Relaxed structures from a DFT study of interstitial H in amorphous InGaZnO4 of low density (5.24 g/cm³)

They can include metastable forms and reference structures, such as a clean host or a free molecule. Learned potentials proposed many of the starting structures, and made any amorphous part.

A periodic cell (Ga24HIn24O96Zn24, charge +1), relaxed in HSE06:
169
Lattice="13.4899 0 0 0 13.4899 0 0 0 13.4899" pbc="T T T"
In 4.95 2.871 0.081
Ga 0.147 4.152 0.076
O 11.613 8.295 0.069
O 10.119 11.239 0.331
O 5.657 0.792 0.492
Zn 8.253 12.187 0.47
O 9.417 2.628 0.639
O 7.227 10.539 0.623
O 3.052 2.198 0.814
Ga 7.714 7.455 0.87
In 7.577 1.725 0.957
O 7.916 5.643 1.039
O 0.48 9.188 1.417
In 3.888 0.253 1.53
O 2.613 6.615 1.533
O 10.781 4.793 1.617
O 8.75 0.118 1.672
Zn 0.756 6.128 1.665
Zn 10.779 0.428 1.81
O 6.226 3.142 1.777
O 0.688 4.091 1.818
Ga 12.337 8.431 1.754
O 3.277 10.409 1.809
Zn 2.324 8.682 1.925
Ga 10.449 10.991 2.153
Ga 10.048 3.23 2.268
Ga 7.316 10.066 2.336
O 7.98 8.339 2.463
In 1.874 2.695 2.739
O 12.771 6.891 2.665
O 10.973 9.335 2.675
O 11.321 2.039 2.753
In 7.039 4.748 2.785
O 5.561 6.367 2.763
H 8.523 12.132 2.949
O 11.381 12.331 2.891
O 2.546 0.745 3.009
O 8.698 11.166 3.007
Ga 11.458 5.669 3.06
O 5.744 9.831 3.211
O 8.61 3.366 3.325
In 3.566 5.82 3.266
Ga 4.162 10.899 3.328
O 4.619 12.693 3.293
O 3.497 8.002 3.547
Ga 5.394 8.029 3.543
O 3.368 3.804 3.608
Zn 9.589 8.337 3.655
O 0.529 2.147 4.246
Ga 12.247 2.628 4.246
O 10.369 6.674 4.221
O 12.005 4.464 4.349
Ga 3.645 0.387 4.436
Zn 12.02 11.842 4.592
O 7.388 5.288 4.766
O 3.328 10.49 4.878
Zn 8.641 3.627 5.184
O 4.449 1.773 5.298
O 5.724 7.968 5.346
O 3.839 5.605 5.374
Zn 3.195 8.652 5.356
O 8.751 8.872 5.436
Ga 3.914 3.576 5.497
O 11.804 1.424 5.573
Zn 8.853 6.379 5.601
O 0.146 12.235 5.567
In 0.4 0.772 5.811
O 11.47 10.573 5.933
Zn 2.13 11.552 5.951
O 2.784 13.356 5.984
In 5.781 5.904 6.099
In 11.703 5.905 6.051
O 9.919 4.838 6.218
Ga 7.137 8.609 6.36
O 5.535 3.903 6.53
Ga 10.254 9.352 6.533
O 2.446 3.678 6.641
O 8.732 2.538 6.742
Zn 2.046 5.659 6.715
O 2.485 7.667 6.735
O 0.039 5.797 6.844
Zn 10.417 1.397 6.876
O 7.498 6.847 7.019
O 10.896 7.689 6.975
Zn 4.283 0.81 7.062
Zn 13.104 10.927 7.106
O 1.479 10.422 7.331
O 6.158 0.735 7.62
O 0.609 1.481 7.667
In 6.812 2.744 7.658
O 6.49 9.554 7.74
Ga 9.789 4.073 7.905
Ga 1.786 8.773 7.999
Ga 1.996 2.637 8.075
O 9.6 10.081 8.101
O 10.254 0.034 8.182
Zn 10.578 11.734 8.373
O 10.997 2.728 8.458
O 3.476 1.675 8.605
Zn 13.406 6.389 8.641
O 5.215 6.672 8.642
O 8.074 4.312 8.663
O 10.802 5.491 8.686
O 2.144 5.735 8.787
O 0.221 8.3 8.798
O 12.336 11.126 8.848
Zn 10.455 7.415 8.868
Zn 5.117 8.842 8.949
Zn 12.92 2.202 9.037
In 7.217 6.227 9.09
Ga 6.862 0.083 9.165
In 7.95 9.718 9.317
Ga 3.568 6.643 9.415
O 3.167 8.554 9.387
O 7.637 11.951 9.475
O 5.887 3.093 9.592
O 1.09 3.174 9.576
O 8.668 7.615 9.615
O 8.115 1.338 9.786
In 10.22 1.219 9.918
Ga 4.591 1.894 10.033
In 12.71 9.626 10.121
O 5.39 0.231 10.338
Zn 11.201 4.621 10.316
O 13.027 5.625 10.432
O 6.344 8.876 10.409
O 12.194 1.294 10.603
In 1.487 4.878 10.635
In 7.738 3.249 10.65
O 11.138 8.296 10.668
O 9.874 3.226 11.062
O 7.547 5.488 11.101
Ga 8.49 12.152 11.074
O 3.032 6.385 11.222
Zn 2.221 8.337 11.238
O 10.168 12.845 11.152
Zn 9.038 6.833 11.397
O 8.647 10.315 11.366
O 0.357 8.548 11.567
O 3.908 2.2 11.72
O 10.59 5.77 11.938
In 12.383 7.003 11.995
O 12.081 10.713 12.04
O 5.206 10.917 12.224
Ga 12.601 1.423 12.347
In 6.695 9.426 12.341
In 5.454 12.979 12.256
O 1.562 3.845 12.426
In 10.271 9.412 12.42
O 1.593 10.975 12.371
O 7.546 12.998 12.372
O 0.94 1.004 12.489
Ga 11.207 12.242 12.539
Zn 1.564 12.772 12.494
Ga 2.309 2.21 12.579
O 6.921 3.085 12.615
In 6.684 5.214 12.915
O 8.626 8.098 12.882
O 12.264 3.112 12.987
In 10.347 4.04 13.008
O 3.116 8.602 12.956
Zn 0.199 9.829 13.081
In 3.467 10.624 13.249
O 3.454 12.833 13.227
O 4.718 4.926 13.306
In 3.887 6.76 13.268
O 13.467 5.941 13.374
O 6.052 7.563 13.41
O 11.81 0.179 13.482

A periodic cell (Ga24HIn24O96Zn24, charge +1), relaxed in r2SCAN:
169
Lattice="13.4899 0 0 0 13.4899 0 0 0 13.4899" pbc="T T T"
In 4.925 2.827 0.091
Ga 0.154 4.143 0.07
O 11.642 8.292 0.059
O 10.101 11.226 0.283
O 5.634 0.755 0.489
Zn 8.214 12.171 0.512
O 9.418 2.696 0.625
O 7.186 10.537 0.633
O 3.02 2.156 0.807
In 7.592 1.726 0.868
Ga 7.638 7.406 0.882
O 7.927 5.598 0.987
O 0.562 9.169 1.383
In 3.852 0.198 1.537
O 8.807 0.166 1.509
O 2.599 6.605 1.516
O 10.788 4.863 1.589
O 6.235 3.118 1.747
Zn 0.749 6.122 1.674
Ga 12.404 8.455 1.748
Zn 10.765 0.469 1.776
O 0.669 4.089 1.819
O 3.264 10.45 1.8
Zn 2.385 8.674 1.933
Ga 10.384 10.999 2.162
Ga 10.064 3.288 2.252
Ga 7.328 10.078 2.368
O 7.658 8.19 2.541
O 11.356 2.093 2.696
In 1.885 2.694 2.714
O 5.545 6.295 2.713
O 12.8 6.906 2.67
O 11.123 9.381 2.656
In 7.027 4.733 2.771
O 11.36 12.376 2.811
O 2.48 0.713 3.005
Ga 11.391 5.784 3.045
O 8.858 10.635 3.123
O 5.736 9.877 3.238
O 8.637 3.425 3.331
In 3.557 5.846 3.265
Ga 4.153 10.882 3.347
O 4.586 12.69 3.317
Ga 5.57 8.008 3.439
O 3.606 8.026 3.484
O 3.397 3.802 3.589
Zn 9.531 8.616 3.593
Ga 12.259 2.714 4.197
O 10.316 6.855 4.159
O 0.545 2.24 4.256
O 11.916 4.54 4.329
Ga 3.583 0.363 4.436
Zn 11.97 11.88 4.499
O 7.346 5.341 4.764
O 3.3 10.484 4.904
Zn 8.65 3.754 5.174
O 4.404 1.755 5.288
O 5.67 7.992 5.317
Zn 3.384 8.609 5.335
O 3.767 5.63 5.39
O 11.812 1.498 5.518
Ga 3.877 3.567 5.473
Zn 8.79 6.519 5.489
O 8.699 8.778 5.495
O 0.075 12.251 5.525
In 0.399 0.798 5.775
O 11.391 10.598 5.837
Zn 2.057 11.531 5.926
In 11.68 6.001 6.027
O 2.7 13.357 5.987
In 5.722 5.921 6.129
O 9.858 4.995 6.212
Ga 7.057 8.613 6.388
O 5.495 3.898 6.498
Ga 10.227 9.357 6.478
O 2.416 3.681 6.627
O 8.748 2.631 6.716
Zn 2.039 5.692 6.668
O 2.525 7.728 6.726
Zn 10.442 1.54 6.797
O 0.043 5.864 6.798
Zn 4.267 0.826 7.041
O 7.441 6.864 7.043
O 10.976 7.794 7.048
Zn 12.97 10.951 6.999
O 1.336 10.497 7.366
O 6.162 0.74 7.583
In 6.808 2.771 7.621
O 0.574 1.494 7.656
O 6.457 9.584 7.786
Ga 9.771 4.148 7.874
Ga 1.757 8.829 7.948
O 9.502 10.177 8.018
O 10.254 0.139 8.067
Ga 1.979 2.635 8.058
Zn 9.465 12.037 8.068
O 10.994 2.784 8.428
O 3.458 1.658 8.589
Zn 13.422 6.384 8.621
O 5.162 6.667 8.563
H 11.204 10.657 8.641
O 8.058 4.341 8.658
O 10.838 5.512 8.666
O 2.088 5.747 8.742
O 0.246 8.301 8.824
O 12.122 10.958 8.78
Zn 10.522 7.41 8.909
Zn 12.903 2.27 9.004
Zn 5.071 8.858 8.966
In 7.17 6.249 9.097
Ga 6.844 0.139 9.163
O 7.795 12.03 9.34
Ga 3.517 6.663 9.35
O 3.147 8.592 9.367
In 7.944 9.599 9.356
O 5.873 3.087 9.567
O 1.095 3.171 9.58
O 8.704 7.595 9.611
O 8.122 1.362 9.753
In 10.23 1.249 9.895
Ga 4.574 1.89 10.015
In 12.778 9.597 10.189
O 5.379 0.206 10.303
Zn 11.218 4.603 10.289
O 13.017 5.623 10.412
O 6.32 8.75 10.421
O 12.206 1.303 10.549
In 7.742 3.274 10.625
In 1.487 4.884 10.639
O 11.139 8.326 10.663
O 9.885 3.241 11.038
O 7.528 5.5 11.095
Ga 8.506 12.143 11.073
O 10.17 12.864 11.127
O 3.027 6.39 11.175
Zn 2.25 8.354 11.214
O 8.619 10.297 11.316
Zn 9.001 6.843 11.427
O 0.395 8.513 11.608
O 3.905 2.132 11.713
O 10.575 5.806 11.892
In 12.385 6.99 12.001
O 12.116 10.73 12.016
O 5.184 10.898 12.142
In 5.42 12.975 12.248
Ga 12.584 1.439 12.306
O 1.586 10.959 12.28
O 7.516 12.953 12.341
O 0.92 0.987 12.448
O 1.586 3.836 12.43
In 6.652 9.398 12.363
In 10.265 9.415 12.454
Ga 11.201 12.25 12.534
Zn 1.519 12.752 12.453
Ga 2.296 2.18 12.558
O 6.901 3.04 12.573
O 12.263 3.14 12.93
In 6.638 5.175 12.903
O 8.586 8.113 12.92
O 3.136 8.6 12.931
In 10.345 4.099 12.999
Zn 0.229 9.831 13.092
O 4.659 4.869 13.248
In 3.855 6.727 13.249
In 3.455 10.623 13.231
O 3.413 12.819 13.197
O 11.811 0.202 13.449
O 0.015 5.936 13.355
O 6.004 7.503 13.374

A periodic cell (Ga24HIn24O96Zn24, charge +1), relaxed in HSE06:
169
Lattice="13.4899 0 0 0 13.4899 0 0 0 13.4899" pbc="T T T"
In 4.928 2.846 0.072
Ga 0.144 4.129 0.057
O 11.639 8.295 0.053
O 10.106 11.226 0.293
O 5.636 0.775 0.473
Zn 8.221 12.183 0.508
O 9.389 2.722 0.613
O 7.218 10.53 0.643
O 3.033 2.176 0.796
In 7.581 1.743 0.883
Ga 7.638 7.419 0.867
O 7.902 5.611 0.972
O 0.544 9.175 1.385
In 3.871 0.228 1.532
O 8.799 0.189 1.504
O 2.604 6.599 1.521
O 10.775 4.858 1.595
O 6.224 3.128 1.738
Zn 0.752 6.102 1.653
Ga 12.397 8.447 1.743
Zn 10.77 0.45 1.789
O 0.68 4.069 1.795
O 3.254 10.445 1.815
Zn 2.367 8.678 1.94
Ga 10.052 3.283 2.238
Ga 10.38 10.987 2.167
Ga 7.342 10.069 2.375
O 7.691 8.193 2.525
O 12.803 6.895 2.649
O 11.111 9.366 2.647
O 11.334 2.09 2.697
In 1.885 2.698 2.719
In 7.039 4.737 2.74
O 5.55 6.297 2.736
O 11.364 12.352 2.818
O 2.522 0.744 3.002
Ga 11.404 5.772 3.041
O 8.856 10.647 3.134
O 5.733 9.869 3.208
O 8.623 3.409 3.311
In 3.564 5.844 3.259
Ga 4.159 10.891 3.343
O 4.592 12.697 3.298
Ga 5.546 8.016 3.44
O 3.595 8.014 3.488
O 3.367 3.819 3.6
Zn 9.533 8.596 3.595
O 0.528 2.207 4.232
Ga 12.251 2.709 4.186
O 10.352 6.842 4.172
O 11.933 4.535 4.322
Ga 3.614 0.375 4.433
Zn 11.991 11.838 4.5
O 7.386 5.344 4.719
O 3.314 10.484 4.895
Zn 8.654 3.742 5.155
O 4.412 1.77 5.295
O 5.695 7.99 5.303
Zn 3.358 8.611 5.329
O 3.798 5.635 5.375
O 11.799 1.513 5.517
Ga 3.882 3.576 5.476
Zn 8.818 6.513 5.5
O 8.714 8.755 5.512
O 0.087 12.261 5.528
In 0.356 0.8 5.766
O 11.421 10.564 5.846
Zn 2.091 11.536 5.942
In 5.768 5.902 6.025
In 11.683 5.995 6.015
O 2.763 13.339 5.981
O 9.875 4.974 6.208
Ga 7.066 8.593 6.395
O 5.519 3.909 6.48
Ga 10.239 9.349 6.496
O 2.432 3.702 6.634
O 8.726 2.625 6.702
Zn 2.04 5.705 6.686
O 2.508 7.737 6.729
Zn 10.42 1.528 6.797
O 0.028 5.866 6.798
Zn 4.272 0.802 7.045
O 7.413 6.828 7.03
O 10.963 7.772 7.049
Zn 12.996 10.953 7.012
O 1.364 10.5 7.372
O 6.169 0.742 7.601
O 0.593 1.49 7.63
In 6.798 2.767 7.611
O 6.481 9.561 7.791
Ga 9.767 4.131 7.869
Ga 1.985 2.639 8.045
Ga 1.769 8.836 7.969
O 9.506 10.182 8.021
O 10.241 0.128 8.067
Zn 9.402 12.046 8.053
O 10.984 2.769 8.421
O 3.461 1.668 8.585
Zn 13.432 6.409 8.617
H 11.218 10.724 8.647
O 8.054 4.315 8.653
O 10.798 5.496 8.676
O 5.176 6.709 8.694
O 2.097 5.766 8.762
O 0.24 8.323 8.819
O 12.147 10.966 8.793
Zn 10.489 7.39 8.905
Zn 12.911 2.241 8.989
Zn 5.089 8.848 8.997
In 7.17 6.208 9.078
Ga 6.836 0.151 9.187
O 7.786 12.041 9.344
Ga 3.512 6.675 9.405
O 3.137 8.597 9.388
In 7.954 9.598 9.365
O 1.082 3.191 9.543
O 5.887 3.059 9.56
O 8.666 7.583 9.597
O 8.129 1.346 9.79
In 10.232 1.245 9.887
Ga 4.569 1.89 10.015
In 12.744 9.578 10.187
O 5.367 0.207 10.321
Zn 11.204 4.613 10.294
O 13.011 5.637 10.408
O 12.2 1.307 10.547
O 6.327 8.868 10.453
In 7.744 3.26 10.627
In 1.465 4.883 10.626
O 11.122 8.309 10.665
O 9.879 3.238 11.037
O 7.527 5.489 11.084
Ga 8.514 12.143 11.068
O 10.165 12.883 11.143
O 2.989 6.389 11.208
Zn 2.233 8.366 11.24
O 8.659 10.306 11.305
Zn 8.994 6.841 11.419
O 0.369 8.516 11.603
O 3.898 2.164 11.703
O 10.57 5.797 11.904
In 12.373 6.987 12.004
O 12.093 10.724 12.007
O 5.171 10.911 12.217
Ga 12.589 1.426 12.301
O 1.588 10.963 12.306
O 7.502 12.92 12.332
In 5.418 12.97 12.257
O 0.928 0.994 12.432
O 1.558 3.827 12.401
In 6.649 9.427 12.389
In 10.263 9.416 12.457
Ga 11.194 12.245 12.534
Zn 1.543 12.761 12.456
Ga 2.297 2.191 12.558
O 6.892 3.057 12.568
O 12.254 3.12 12.936
In 6.639 5.184 12.883
O 8.59 8.116 12.908
O 3.136 8.602 12.947
In 10.351 4.084 12.989
Zn 0.211 9.836 13.087
O 4.673 4.891 13.247
O 3.418 12.829 13.22
In 3.853 6.735 13.253
In 3.437 10.626 13.259
O 11.828 0.185 13.443
O 13.475 5.917 13.35
O 6.004 7.524 13.373

A periodic cell (Ga24HIn24O96Zn24, charge +1), relaxed in r2SCAN:
169
Lattice="13.4899 0 0 0 13.4899 0 0 0 13.4899" pbc="T T T"
In 4.87 2.816 0.082
Ga 0.117 4.128 0.076
O 11.599 8.264 0.126
O 10.067 11.24 0.328
O 5.549 0.756 0.463
Zn 8.158 12.131 0.513
O 9.494 2.544 0.67
O 7.187 10.48 0.656
In 7.519 1.716 0.83
O 2.953 2.148 0.791
Ga 7.613 7.355 0.897
O 7.921 5.542 0.976
Zn 10.548 0.624 1.411
O 0.596 9.124 1.353
In 3.782 0.176 1.503
O 8.631 0.153 1.53
O 2.584 6.556 1.526
O 10.77 4.815 1.616
O 6.186 3.1 1.739
Zn 0.726 6.128 1.662
O 0.595 4.072 1.838
Ga 12.422 8.494 1.778
O 3.271 10.454 1.817
Zn 2.418 8.655 1.916
Ga 10.425 11.068 2.219
Ga 10.06 3.253 2.303
Ga 7.368 10.035 2.386
O 7.583 8.134 2.558
O 11.17 12.647 2.59
In 1.838 2.686 2.702
O 5.541 6.237 2.691
O 12.786 6.912 2.668
O 11.222 9.484 2.719
O 11.35 2.044 2.761
In 7.015 4.695 2.758
O 2.401 0.701 2.968
Ga 11.37 5.806 3.032
O 8.904 10.564 3.152
O 8.603 3.368 3.329
In 3.563 5.829 3.262
O 5.776 9.87 3.254
Ga 4.205 10.857 3.341
O 4.521 12.693 3.311
Ga 5.638 7.972 3.399
O 3.656 8.006 3.453
O 3.343 3.781 3.598
Zn 9.648 8.696 3.688
O 10.306 6.875 4.143
Ga 12.274 2.787 4.208
Zn 11.594 13.459 4.16
O 0.513 2.21 4.302
O 11.929 4.58 4.339
Ga 3.478 0.322 4.404
O 7.369 5.321 4.744
O 3.48 10.417 4.951
O 13.108 12.481 5.055
Zn 8.621 3.732 5.173
O 4.242 1.705 5.309
O 5.701 7.94 5.288
Zn 3.534 8.52 5.346
O 11.66 1.434 5.419
O 3.803 5.603 5.378
Ga 3.845 3.573 5.469
Zn 8.803 6.517 5.486
H 12.551 11.829 5.549
O 8.737 8.764 5.557
In 0.483 0.734 5.803
O 2.467 13.274 5.872
Zn 2.295 11.402 6.015
In 5.759 5.858 6.107
In 11.679 5.99 6.057
O 9.858 4.968 6.194
O 11.472 10.628 6.266
Ga 7.063 8.585 6.395
O 5.505 3.817 6.451
Ga 10.218 9.342 6.634
O 8.722 2.59 6.688
O 2.418 3.717 6.662
Zn 2.037 5.701 6.716
O 2.604 7.675 6.734
Zn 10.335 1.422 6.847
O 0.04 5.858 6.832
O 7.432 6.823 7.041
Zn 4.316 0.956 7.072
O 10.989 7.734 7.074
Zn 13.019 10.269 7.342
O 1.437 10.395 7.292
O 6.154 0.721 7.578
O 0.516 1.561 7.615
In 6.828 2.74 7.649
O 6.415 9.546 7.767
Ga 9.758 4.135 7.864
Ga 1.846 8.746 7.984
O 10.237 0.001 8.084
Ga 1.937 2.669 8.075
O 9.574 10.073 8.197
Zn 10.706 11.704 8.173
O 10.943 2.739 8.357
O 3.404 1.66 8.598
O 8.046 4.32 8.644
Zn 13.365 6.472 8.629
O 5.154 6.63 8.619
O 0.144 8.437 8.648
O 10.786 5.5 8.689
O 2.049 5.81 8.793
Zn 10.462 7.429 8.939
Zn 12.826 2.332 8.961
Zn 5.078 8.816 8.974
O 12.388 11.157 8.954
Ga 6.832 0.053 9.14
In 7.174 6.244 9.111
Ga 3.53 6.626 9.43
O 3.141 8.563 9.419
In 7.915 9.695 9.351
O 7.563 11.919 9.502
O 5.845 3.103 9.564
O 1.022 3.209 9.566
O 8.663 7.598 9.647
O 8.088 1.35 9.676
In 10.191 1.152 9.85
Ga 4.559 1.895 10.016
In 12.673 9.662 10.239
O 5.351 0.227 10.291
Zn 11.157 4.63 10.324
O 12.969 5.679 10.401
O 6.315 8.761 10.424
O 12.169 1.31 10.474
In 7.732 3.242 10.616
In 1.415 4.912 10.659
O 11.099 8.303 10.731
O 9.863 3.203 11.043
O 7.532 5.457 11.094
Ga 8.452 12.113 11.092
O 10.132 12.812 11.117
O 2.996 6.383 11.231
Zn 2.225 8.363 11.275
Zn 8.993 6.837 11.438
O 8.59 10.275 11.41
O 0.351 8.499 11.556
O 3.864 2.162 11.697
O 10.545 5.764 11.945
In 12.338 6.998 12.035
O 12.097 10.702 12.127
Ga 12.578 1.446 12.211
O 1.601 10.909 12.242
O 5.191 10.885 12.182
In 5.409 12.963 12.22
O 0.899 0.948 12.36
O 1.531 3.812 12.418
In 6.667 9.378 12.362
Zn 1.504 12.709 12.358
O 7.503 12.989 12.37
Ga 2.251 2.159 12.531
In 10.222 9.405 12.533
Ga 11.157 12.223 12.535
O 6.903 3.014 12.58
O 12.243 3.12 12.911
In 6.616 5.159 12.886
In 10.304 4.03 13.013
O 8.572 8.064 12.96
O 3.108 8.584 13
Zn 0.235 9.811 13.082
O 4.639 4.843 13.224
In 3.453 10.617 13.243
O 3.37 12.806 13.157
O 11.758 0.242 13.342
O 0.01 5.922 13.342
In 3.85 6.708 13.273
O 5.989 7.451 13.364

A periodic cell (Ga24HIn24O96Zn24, charge +1), relaxed in HSE06:
169
Lattice="13.4899 0 0 0 13.4899 0 0 0 13.4899" pbc="T T T"
In 4.872 2.831 0.062
Ga 0.107 4.121 0.06
O 11.598 8.273 0.128
O 10.075 11.239 0.339
O 5.548 0.774 0.445
Zn 8.163 12.145 0.514
O 9.466 2.582 0.652
O 7.22 10.478 0.677
In 7.512 1.734 0.826
O 2.964 2.169 0.775
Ga 7.591 7.359 0.877
O 7.893 5.55 0.954
Zn 10.557 0.622 1.426
O 0.595 9.129 1.352
In 3.799 0.205 1.495
O 8.629 0.182 1.512
O 2.595 6.548 1.525
O 10.751 4.831 1.624
Zn 0.734 6.111 1.64
O 6.18 3.105 1.723
O 0.605 4.058 1.812
Ga 12.433 8.487 1.776
O 3.275 10.452 1.829
Zn 2.418 8.659 1.92
Ga 10.433 11.055 2.219
Ga 10.047 3.264 2.283
Ga 7.38 10.02 2.401
O 7.54 8.123 2.537
O 11.149 12.639 2.605
O 11.332 2.059 2.743
In 1.83 2.691 2.699
In 7.027 4.69 2.726
O 5.546 6.214 2.717
O 12.799 6.904 2.654
O 11.255 9.491 2.727
O 2.421 0.727 2.943
Ga 11.394 5.795 3.033
O 8.924 10.528 3.16
O 8.592 3.355 3.31
In 3.571 5.825 3.252
O 5.782 9.879 3.252
Ga 4.217 10.865 3.342
O 4.511 12.704 3.298
O 3.669 7.994 3.444
Ga 5.643 7.973 3.383
O 3.308 3.793 3.607
Zn 9.713 8.707 3.73
Ga 12.258 2.767 4.196
O 10.361 6.877 4.167
Zn 11.579 13.419 4.186
O 0.493 2.181 4.279
O 11.938 4.565 4.336
Ga 3.469 0.326 4.391
O 7.418 5.327 4.697
O 3.496 10.41 4.946
O 13.082 12.466 5.083
Zn 8.64 3.724 5.152
O 4.216 1.702 5.317
O 5.722 7.933 5.268
Zn 3.548 8.508 5.338
O 11.642 1.425 5.405
O 3.831 5.603 5.359
Ga 3.839 3.579 5.466
Zn 8.828 6.517 5.492
O 8.748 8.735 5.583
H 12.543 11.802 5.574
In 0.479 0.721 5.783
O 2.433 13.255 5.818
In 5.803 5.829 5.993
In 11.681 5.991 6.043
Zn 2.304 11.385 6.005
O 9.873 4.959 6.193
O 11.478 10.607 6.296
O 5.528 3.812 6.414
Ga 7.06 8.56 6.404
O 8.712 2.59 6.676
O 2.433 3.736 6.671
Zn 2.033 5.715 6.734
O 2.601 7.685 6.734
Ga 10.222 9.329 6.666
Zn 10.322 1.415 6.847
O 0.026 5.872 6.828
O 7.393 6.784 7.029
Zn 4.346 0.964 7.075
O 10.985 7.717 7.086
O 1.456 10.398 7.304
Zn 13.035 10.252 7.377
O 6.176 0.728 7.588
O 0.533 1.553 7.584
In 6.83 2.746 7.636
O 6.426 9.523 7.77
Ga 9.76 4.123 7.859
Ga 1.86 8.752 7.996
Ga 1.94 2.666 8.061
O 10.247 13.487 8.091
O 9.568 10.07 8.21
Zn 10.718 11.697 8.168
O 10.939 2.728 8.351
O 3.411 1.666 8.589
O 8.046 4.3 8.637
Zn 13.365 6.494 8.625
O 0.148 8.456 8.649
O 10.752 5.49 8.698
O 2.052 5.826 8.81
O 5.164 6.67 8.762
Zn 12.834 2.293 8.942
Zn 10.425 7.412 8.945
Zn 5.094 8.802 9.01
O 12.39 11.147 8.976
In 7.175 6.206 9.094
Ga 6.839 0.062 9.155
O 3.127 8.568 9.44
In 7.91 9.714 9.357
O 1.012 3.223 9.53
Ga 3.515 6.64 9.484
O 7.574 11.931 9.505
O 5.86 3.077 9.55
O 8.62 7.593 9.638
O 8.101 1.339 9.708
In 10.196 1.148 9.846
Ga 4.56 1.892 10.013
O 5.349 0.226 10.3
Zn 11.143 4.642 10.329
In 12.647 9.653 10.251
O 12.961 5.695 10.399
O 12.162 1.318 10.479
O 6.32 8.883 10.455
In 7.736 3.23 10.614
In 1.389 4.909 10.642
O 11.083 8.297 10.74
O 9.857 3.209 11.042
O 7.532 5.444 11.084
Ga 8.46 12.117 11.093
O 10.129 12.831 11.137
O 2.948 6.382 11.261
Zn 2.206 8.381 11.299
Zn 8.976 6.842 11.435
O 8.615 10.288 11.418
O 0.327 8.506 11.56
O 3.857 2.183 11.682
O 10.538 5.767 11.953
In 12.325 7.001 12.04
O 12.081 10.703 12.128
Ga 12.58 1.438 12.213
In 5.408 12.963 12.224
O 0.904 0.955 12.348
O 1.609 10.914 12.262
O 5.188 10.903 12.258
O 1.502 3.804 12.387
In 6.677 9.415 12.388
Zn 1.529 12.719 12.359
O 7.49 12.968 12.367
Ga 2.252 2.169 12.526
In 10.22 9.407 12.542
Ga 11.151 12.224 12.542
O 6.891 3.021 12.567
O 12.233 3.108 12.914
In 6.612 5.161 12.861
In 10.309 4.029 12.999
O 8.569 8.072 12.959
O 3.114 8.589 13.011
Zn 0.225 9.823 13.082
O 4.647 4.858 13.212
O 3.376 12.815 13.174
O 11.766 0.234 13.344
O 13.47 5.909 13.337
In 3.846 6.713 13.268
O 5.98 7.462 13.345
In 3.443 10.622 13.268
